Relaxed surfaces of Sc3HfC2 (P-3m1)

Miller indices refer to the conventional cell with roughly a = 3.3 Å, c = 42.9 Å. A slab's termination, or an adsorbate's site, needn't be the most stable one. Unless it was free, the lattice is the bulk crystal's, which may come from another functional.

A (0001) slab (8 C, 4 Hf and 12 Sc atoms, net moment 3.2 μB), relaxed in r2SCAN with the first 18 atoms held:
24
Lattice="3.3166 0 0 -1.6583 2.8723 0 0 0 55.3221" pbc="T T F"
Sc 0 1.915 13.037
C 1.658 0.957 14.204
Hf 0 0 15.59
C 0 1.915 16.91
Hf 1.658 0.957 18.219
C 0 0 19.615
Sc 0 1.915 20.769
Sc 0 0 23.66
Sc 1.658 0.957 26.552
C 0 0 27.705
Hf 0 1.915 29.101
C 1.658 0.957 30.411
Hf 0 0 31.731
C 0 1.915 33.116
Sc 1.658 0.957 34.284
Sc 0 1.915 37.21
Sc 1.658 0.957 39.82
Sc 0 1.915 42.822
Sc 0 1.915 7.524
Sc 1.658 0.957 10.114
C 1.658 0.957 43.937
Sc 0 0 45.311
C 0 1.915 46.848
Sc 1.658 0.957 47.82
